Relaxed structures from a DFT study of a vacancy of Se beside a vacancy of Se in the same plane in free-standing monolayer GaSe

They can include metastable forms and reference structures, such as a clean host or a free molecule. Learned potentials proposed many of the starting structures, and made any amorphous part.

A slab (Ga72Se70), relaxed in r2SCAN+rVV10:
142
Lattice="22.5035 0 0 -11.2517 19.4886 0 0 0 21" pbc="T T F"
Se 0.017 2.109 7.911
Se -1.886 5.403 8.101
Se 18.782 2.129 8.209
Se 3.771 2.16 8.208
Se 1.813 5.427 8.238
Se -3.736 8.686 8.235
Se -0.026 8.692 8.219
Se 9.342 18.342 8.189
Se -9.366 18.376 8.222
Se -5.605 18.408 8.244
Se 7.508 2.183 8.307
Se 11.271 2.187 8.33
Se 15.033 2.173 8.292
Se 5.594 5.424 8.33
Se 13.152 5.418 8.348
Se 16.911 5.422 8.25
Se 3.724 8.634 8.315
Se 7.487 8.64 8.346
Se 11.252 8.64 8.344
Se 15.013 8.646 8.306
Se -5.624 11.92 8.285
Se 1.868 11.915 8.293
Se 5.61 11.874 8.325
Se 9.368 11.871 8.323
Se 13.132 11.88 8.309
Se -1.876 11.957 8.258
Se -7.497 15.149 8.273
Se 3.747 15.148 8.302
Se 7.486 15.114 8.291
Se 11.251 15.109 8.261
Se -3.746 15.184 8.281
Se 0.007 15.187 8.292
Se -1.863 18.432 8.3
Se 1.883 18.424 8.3
Se 5.612 18.383 8.255
Se 9.374 5.418 8.357
Ga 22.468 0.03 9.219
Ga 1.783 3.185 9.195
Ga -1.773 3.254 9.21
Ga 7.5 0.008 9.446
Ga 15.023 0.007 9.446
Ga 5.606 3.244 9.439
Ga 16.945 3.257 9.395
Ga -3.697 6.503 9.419
Ga -0.096 6.519 9.412
Ga -5.597 9.74 9.429
Ga 1.827 9.735 9.431
Ga -1.878 9.783 9.41
Ga -3.747 13.014 9.437
Ga -0.006 13.015 9.442
Ga 5.624 16.233 9.445
Ga 9.379 16.202 9.407
Ga 13.118 16.219 9.403
Ga -5.627 16.254 9.429
Ga -7.49 19.484 9.367
Ga 7.5 19.461 9.381
Ga 11.265 0.015 9.472
Ga 9.384 3.246 9.494
Ga 13.169 3.246 9.484
Ga 3.665 6.46 9.459
Ga 7.477 6.48 9.506
Ga 11.27 6.481 9.512
Ga 15.071 6.48 9.471
Ga 5.591 9.709 9.49
Ga 9.371 9.714 9.5
Ga 13.147 9.718 9.481
Ga -7.496 12.987 9.451
Ga 3.736 12.983 9.467
Ga 7.488 12.957 9.473
Ga 11.253 12.958 9.459
Ga -1.872 16.262 9.451
Ga 1.882 16.258 9.459
Ga -1.246 2.53 11.528
Ga -0.061 0.136 11.699
Ga 1.643 3.194 11.651
Ga 3.724 0.031 11.79
Ga 17.109 3.283 11.816
Ga -3.245 6.473 11.842
Ga -0.6 6.45 11.823
Ga -1.88 9.811 11.849
Ga 9.399 16.219 11.837
Ga 13.089 16.258 11.831
Ga 7.547 19.471 11.816
Ga 7.48 0.02 11.88
Ga 11.272 0.024 11.903
Ga 15.057 0.034 11.878
Ga 9.375 3.248 11.926
Ga 5.537 3.255 11.868
Ga 13.225 3.254 11.915
Ga 3.522 6.417 11.893
Ga 7.442 6.472 11.939
Ga 11.299 6.476 11.944
Ga 15.196 6.47 11.906
Ga -5.579 9.731 11.859
Ga 1.794 9.703 11.86
Ga 5.568 9.687 11.922
Ga 9.369 9.71 11.932
Ga 13.162 9.709 11.913
Ga -7.5 13.003 11.883
Ga -3.754 13.028 11.868
Ga -0.004 13.023 11.874
Ga 3.73 12.98 11.897
Ga 7.489 12.962 11.905
Ga 11.258 12.96 11.891
Ga 5.64 16.25 11.878
Ga -5.645 16.276 11.861
Ga -1.876 16.271 11.883
Ga 1.891 16.272 11.89
Se 19.122 2.203 12.838
Se 3.528 2.201 12.915
Se 1.441 5.279 12.885
Se 9.444 18.424 12.95
Se -9.478 18.519 12.884
Se 7.434 2.18 13.043
Se 15.185 2.206 13.01
Se 5.48 5.393 13.042
Se 17.21 5.424 12.965
Se -0.081 8.615 12.986
Se 3.644 8.593 13.045
Se -3.696 8.656 12.984
Se -5.615 11.92 13.022
Se 1.843 11.888 13.029
Se -1.881 11.961 13.034
Se -7.531 15.206 13.015
Se -3.771 15.2 13.028
Se 0.006 15.193 13.04
Se 3.762 15.166 13.043
Se 7.52 15.161 13.027
Se 11.257 15.152 13.022
Se -1.885 18.44 13.043
Se 1.918 18.444 13.046
Se 5.685 18.432 13.028
Se -5.685 18.451 13.014
Se 11.297 2.187 13.063
Se 9.366 5.409 13.082
Se 13.248 5.418 13.058
Se 7.465 8.639 13.089
Se 11.271 8.649 13.086
Se 15.07 8.644 13.05
Se 5.597 11.878 13.06
Se 9.375 11.894 13.066
Se 13.144 11.896 13.051

A slab (Ga72Se70), relaxed in rev-vdW-DF2:
142
Lattice="22.7553 0 0 -11.3777 19.7067 0 0 0 21" pbc="T T F"
Se 0.009 2.136 7.887
Se -1.906 5.468 8.055
Se 9.443 18.549 8.148
Se 3.817 2.183 8.172
Se 18.988 2.151 8.169
Se 1.838 5.493 8.195
Se 17.098 5.481 8.209
Se -3.776 8.788 8.191
Se -0.027 8.792 8.179
Se -5.686 12.055 8.243
Se -1.897 12.091 8.219
Se -7.58 15.319 8.232
Se 7.569 15.284 8.25
Se 11.377 15.28 8.221
Se -3.788 15.354 8.241
Se -9.466 18.581 8.175
Se -5.667 18.615 8.208
Se 5.674 18.589 8.219
Se 7.594 2.207 8.268
Se 11.396 2.21 8.29
Se 15.197 2.195 8.253
Se 5.661 5.485 8.29
Se 9.48 5.478 8.315
Se 13.298 5.478 8.304
Se 3.766 8.733 8.275
Se 7.571 8.739 8.304
Se 11.378 8.738 8.301
Se 15.181 8.743 8.263
Se 1.889 12.05 8.253
Se 5.672 12.008 8.284
Se 9.472 12.005 8.28
Se 13.279 12.015 8.266
Se 3.788 15.318 8.263
Se 0.007 15.357 8.253
Se -1.884 18.638 8.261
Se 1.903 18.629 8.262
Ga 22.723 0.022 9.198
Ga 1.805 3.225 9.161
Ga -1.809 3.304 9.206
Ga 7.585 0.009 9.428
Ga 15.189 0.007 9.428
Ga 5.674 3.282 9.421
Ga 17.132 3.291 9.374
Ga 3.711 6.535 9.435
Ga -3.739 6.579 9.394
Ga -0.097 6.594 9.397
Ga 15.238 6.552 9.446
Ga -5.659 9.85 9.404
Ga 1.846 9.845 9.41
Ga -1.9 9.893 9.39
Ga -7.58 13.133 9.428
Ga 3.777 13.129 9.447
Ga 11.379 13.104 9.435
Ga -3.789 13.16 9.416
Ga -0.007 13.161 9.422
Ga -5.689 16.435 9.409
Ga -1.893 16.443 9.432
Ga 1.902 16.439 9.44
Ga 5.686 16.414 9.426
Ga 9.481 16.386 9.384
Ga 13.266 16.403 9.38
Ga -7.576 19.7 9.351
Ga 7.582 19.682 9.365
Ga 11.39 0.014 9.453
Ga 9.491 3.283 9.474
Ga 13.314 3.283 9.464
Ga 7.566 6.555 9.485
Ga 11.398 6.554 9.489
Ga 5.656 9.821 9.468
Ga 9.477 9.825 9.476
Ga 13.294 9.828 9.457
Ga 7.572 13.104 9.451
Ga -1.272 2.56 11.557
Ga 1.713 3.255 11.648
Ga -0.061 0.127 11.701
Ga 3.765 0.029 11.801
Ga 17.291 3.315 11.824
Ga -3.293 6.542 11.85
Ga -0.605 6.513 11.841
Ga 9.501 16.4 11.842
Ga 13.239 16.441 11.837
Ga 7.628 19.687 11.827
Ga 7.566 0.02 11.888
Ga 11.397 0.024 11.91
Ga 15.221 0.034 11.886
Ga 5.614 3.293 11.877
Ga 9.484 3.286 11.933
Ga 13.369 3.29 11.922
Ga 3.577 6.498 11.899
Ga 7.532 6.548 11.944
Ga 15.359 6.545 11.908
Ga 11.427 6.55 11.948
Ga -5.641 9.84 11.861
Ga 1.814 9.812 11.866
Ga 5.634 9.8 11.927
Ga 9.476 9.821 11.935
Ga 13.31 9.82 11.915
Ga -1.901 9.92 11.856
Ga -7.584 13.148 11.887
Ga 3.771 13.125 11.904
Ga 7.573 13.108 11.909
Ga 11.385 13.106 11.894
Ga -3.797 13.173 11.873
Ga -0.005 13.169 11.881
Ga 5.7 16.428 11.885
Ga -5.707 16.456 11.868
Ga -1.898 16.452 11.89
Ga 1.911 16.452 11.898
Se 3.587 2.224 12.947
Se 19.312 2.223 12.879
Se 1.474 5.346 12.917
Se -9.581 18.725 12.918
Se 15.345 2.229 13.038
Se 17.394 5.485 12.989
Se -0.082 8.713 13.014
Se -3.739 8.753 13.012
Se -5.678 12.052 13.045
Se 11.383 15.322 13.043
Se -7.614 15.374 13.04
Se 9.547 18.626 12.977
Se -5.746 18.655 13.04
Se 7.525 2.204 13.072
Se 11.423 2.21 13.09
Se 5.552 5.457 13.069
Se 9.475 5.471 13.108
Se 13.394 5.479 13.084
Se 3.688 8.696 13.071
Se 7.552 8.739 13.113
Se 11.398 8.748 13.109
Se 15.239 8.743 13.072
Se 1.863 12.021 13.054
Se 5.661 12.014 13.085
Se 9.482 12.029 13.089
Se 13.291 12.031 13.074
Se -1.903 12.094 13.059
Se 3.802 15.334 13.07
Se 7.602 15.33 13.053
Se -3.813 15.369 13.054
Se 0.005 15.361 13.067
Se -1.905 18.644 13.071
Se 1.937 18.648 13.073
Se 5.743 18.635 13.055

A slab (Ga72Se70, charge -1, net moment 1 μB), relaxed in rev-vdW-DF2:
142
Lattice="22.7553 0 0 -11.3777 19.7067 0 0 0 21" pbc="T T F"
Se 0.051 2.106 7.903
Se -1.884 5.402 8.114
Se -9.419 18.537 8.064
Se 9.427 18.53 8.093
Se 19.012 2.148 8.17
Se 3.803 2.196 8.164
Se 1.841 5.495 8.178
Se 17.124 5.463 8.237
Se -3.758 8.76 8.199
Se -0.028 8.78 8.187
Se -5.672 12.034 8.231
Se 1.885 12.05 8.237
Se 9.476 11.99 8.248
Se 13.291 11.995 8.24
Se -1.894 12.087 8.21
Se -7.567 15.295 8.204
Se 3.784 15.321 8.245
Se 7.559 15.268 8.21
Se 11.38 15.266 8.181
Se -3.785 15.353 8.224
Se 0.006 15.361 8.241
Se -5.665 18.62 8.191
Se 5.685 18.592 8.222
Se 7.591 2.211 8.266
Se 11.405 2.21 8.295
Se 15.221 2.196 8.274
Se 5.657 5.48 8.279
Se 9.487 5.471 8.312
Se 13.316 5.467 8.312
Se 3.767 8.735 8.253
Se 7.575 8.727 8.284
Se 11.39 8.722 8.288
Se 15.199 8.723 8.264
Se 5.668 12.003 8.251
Se -1.882 18.643 8.252
Se 1.908 18.634 8.257
Ga 11.39 19.652 9.153
Ga -1.754 3.207 9.299
Ga 1.809 3.243 9.253
Ga 9.477 16.383 9.334
Ga 13.274 16.408 9.331
Ga -7.602 19.702 9.315
Ga 7.579 0.011 9.418
Ga 11.393 0.012 9.449
Ga 15.201 0.001 9.432
Ga 5.65 3.272 9.417
Ga 17.178 3.268 9.403
Ga -3.698 6.546 9.425
Ga 3.7 6.532 9.425
Ga -0.08 6.565 9.408
Ga -5.637 9.83 9.401
Ga 1.85 9.84 9.396
Ga 5.655 9.817 9.44
Ga 13.307 9.815 9.441
Ga -1.893 9.887 9.39
Ga -7.57 13.119 9.404
Ga 3.779 13.128 9.421
Ga 7.572 13.095 9.413
Ga 11.386 13.096 9.397
Ga -3.786 13.16 9.4
Ga -0.006 13.162 9.407
Ga -5.693 16.439 9.383
Ga -1.896 16.447 9.417
Ga 1.904 16.442 9.426
Ga 5.693 16.411 9.404
Ga 7.615 19.688 9.365
Ga 9.488 3.275 9.472
Ga 13.33 3.272 9.473
Ga 7.558 6.543 9.47
Ga 11.406 6.541 9.483
Ga 15.262 6.534 9.457
Ga 9.481 9.814 9.45
Ga 22.596 0.081 11.637
Ga -1.113 2.525 11.632
Ga 1.471 3.305 11.734
Ga 19.028 0.003 11.834
Ga 3.694 0.052 11.77
Ga 9.48 16.372 11.791
Ga -5.726 16.473 11.84
Ga 13.225 16.469 11.79
Ga 7.539 0.029 11.876
Ga 11.389 0.023 11.907
Ga 15.229 0.029 11.888
Ga 5.538 3.286 11.872
Ga 9.465 3.279 11.931
Ga 13.384 3.281 11.931
Ga 17.361 3.296 11.857
Ga -3.239 6.543 11.882
Ga -0.553 6.539 11.866
Ga 3.566 6.525 11.889
Ga 7.52 6.537 11.93
Ga 11.433 6.538 11.942
Ga 15.387 6.529 11.918
Ga -5.627 9.837 11.858
Ga 1.827 9.832 11.853
Ga 5.638 9.808 11.898
Ga 9.48 9.812 11.909
Ga 13.32 9.811 11.899
Ga -1.897 9.936 11.855
Ga -7.584 13.149 11.862
Ga 3.776 13.133 11.879
Ga 7.57 13.095 11.87
Ga 11.389 13.099 11.854
Ga -3.801 13.186 11.858
Ga -0.006 13.181 11.865
Ga 5.706 16.427 11.863
Ga -1.909 16.463 11.876
Ga 1.91 16.459 11.885
Se 3.508 2.239 12.913
Se 19.368 2.21 12.922
Se -9.628 18.716 12.885
Se 15.363 2.222 13.04
Se 1.532 5.458 12.963
Se 17.418 5.482 13.006
Se -3.728 8.769 13.021
Se -0.068 8.764 13.017
Se 1.868 12.043 13.035
Se 13.292 12.025 13.046
Se -5.679 12.058 13.028
Se -1.906 12.118 13.047
Se 3.803 15.337 13.047
Se 7.595 15.296 13.019
Se 11.379 15.309 12.987
Se -7.631 15.376 12.998
Se -3.829 15.384 13.032
Se -0.001 15.373 13.05
Se 9.511 18.541 12.963
Se 5.746 18.623 13.039
Se -5.787 18.671 13.001
Se 7.494 2.21 13.056
Se 11.417 2.208 13.086
Se 5.543 5.464 13.053
Se 9.472 5.47 13.097
Se 13.401 5.474 13.085
Se 3.709 8.73 13.053
Se 7.555 8.739 13.085
Se 11.403 8.743 13.09
Se 15.247 8.74 13.065
Se 5.665 12.016 13.057
Se 9.484 12.022 13.051
Se 1.93 18.648 13.068
Se -1.923 18.651 13.057

A slab (Ga72Se70, charge -2), relaxed in rev-vdW-DF2:
142
Lattice="22.7553 0 0 -11.3777 19.7067 0 0 0 21" pbc="T T F"
Se 0.083 2.062 7.94
Se -9.378 18.507 7.935
Se 9.401 18.512 7.994
Se 3.793 2.21 8.136
Se -1.863 5.351 8.141
Se 1.845 5.488 8.149
Se 11.384 15.263 8.125
Se 19.034 2.146 8.163
Se 7.592 2.216 8.241
Se 17.146 5.448 8.24
Se -3.744 8.737 8.186
Se 3.768 8.734 8.216
Se 7.579 8.721 8.243
Se 15.214 8.709 8.243
Se -0.027 8.767 8.177
Se -5.662 12.017 8.201
Se 1.881 12.048 8.202
Se 5.664 11.998 8.197
Se 9.48 11.982 8.195
Se 13.3 11.984 8.197
Se -1.894 12.082 8.181
Se -7.558 15.278 8.161
Se 3.778 15.321 8.203
Se 7.547 15.253 8.152
Se -3.783 15.352 8.187
Se 0.003 15.362 8.209
Se -5.666 18.627 8.161
Se -1.883 18.646 8.223
Se 1.908 18.637 8.23
Se 5.689 18.595 8.2
Se 11.412 2.21 8.275
Se 15.236 2.197 8.265
Se 5.656 5.476 8.252
Se 9.493 5.466 8.285
Se 13.33 5.46 8.295
Se 11.401 8.712 8.254
Ga 11.418 19.542 9.137
Ga 3.742 0 9.261
Ga 1.812 3.246 9.345
Ga 11.391 13.099 9.34
Ga -9.474 16.433 9.263
Ga -5.699 16.443 9.339
Ga 9.468 16.396 9.259
Ga 7.649 19.68 9.336
Ga 7.571 0.014 9.387
Ga 11.392 0.01 9.423
Ga -1.703 3.129 9.37
Ga 17.211 3.248 9.406
Ga 5.631 3.262 9.394
Ga 9.486 3.27 9.447
Ga -3.662 6.517 9.427
Ga -0.061 6.535 9.395
Ga 3.689 6.526 9.394
Ga 7.554 6.536 9.436
Ga 15.281 6.521 9.443
Ga -5.62 9.817 9.378
Ga 1.854 9.835 9.364
Ga 5.656 9.816 9.393
Ga 9.487 9.81 9.405
Ga 13.318 9.809 9.405
Ga -1.888 9.88 9.368
Ga -7.562 13.113 9.364
Ga 3.78 13.127 9.375
Ga 7.571 13.089 9.356
Ga -3.785 13.161 9.366
Ga -0.007 13.162 9.372
Ga -1.9 16.45 9.383
Ga 1.903 16.443 9.391
Ga 5.696 16.408 9.359
Ga 3.83 19.703 9.409
Ga 13.341 3.264 9.456
Ga 11.414 6.533 9.454
Ga 22.506 0.088 11.579
Ga 3.632 0.079 11.725
Ga -1.051 2.471 11.708
Ga 9.461 16.367 11.719
Ga 13.209 16.518 11.727
Ga 7.519 0.036 11.844
Ga 19.045 0.002 11.813
Ga 1.32 3.396 11.82
Ga -5.615 9.836 11.836
Ga 1.839 9.846 11.822
Ga 5.647 9.822 11.849
Ga -1.894 9.949 11.832
Ga 3.779 13.138 11.834
Ga 7.568 13.088 11.812
Ga 11.393 13.104 11.795
Ga -7.585 13.158 11.82
Ga -3.807 13.198 11.824
Ga -0.008 13.188 11.831
Ga 5.707 16.421 11.818
Ga -5.743 16.487 11.796
Ga -1.919 16.469 11.842
Ga 1.906 16.461 11.849
Ga 11.381 0.022 11.881
Ga 15.229 0.022 11.865
Ga 5.493 3.28 11.85
Ga 9.455 3.274 11.906
Ga 13.388 3.273 11.914
Ga 17.39 3.279 11.864
Ga -3.196 6.537 11.884
Ga 7.517 6.533 11.895
Ga 11.439 6.532 11.914
Ga 15.405 6.52 11.904
Ga -0.508 6.553 11.864
Ga 3.577 6.556 11.858
Ga 9.486 9.811 11.863
Ga 13.329 9.811 11.864
Se -9.664 18.725 12.849
Se 19.36 2.185 12.948
Se 3.481 2.251 12.89
Se 11.374 15.311 12.91
Se -7.648 15.384 12.938
Se 9.478 18.475 12.94
Se -5.816 18.684 12.945
Se 7.483 2.215 13.024
Se 15.359 2.213 13.024
Se 5.548 5.474 13.02
Se 17.431 5.481 12.997
Se 1.592 5.57 13
Se 7.561 8.744 13.039
Se 15.253 8.742 13.037
Se -3.719 8.779 13.006
Se -0.058 8.804 12.995
Se 3.734 8.766 13.016
Se 5.669 12.022 13.01
Se 9.488 12.023 12.994
Se 13.29 12.027 13
Se -5.681 12.065 12.993
Se -1.911 12.137 13.016
Se 1.872 12.06 12.997
Se 3.8 15.336 13.004
Se 7.589 15.272 12.96
Se -3.842 15.395 12.993
Se -0.007 15.379 13.013
Se 1.921 18.644 13.039
Se 5.739 18.606 12.999
Se -1.936 18.653 13.025
Se 11.412 2.206 13.06
Se 9.474 5.471 13.065
Se 13.405 5.472 13.062
Se 11.407 8.744 13.05
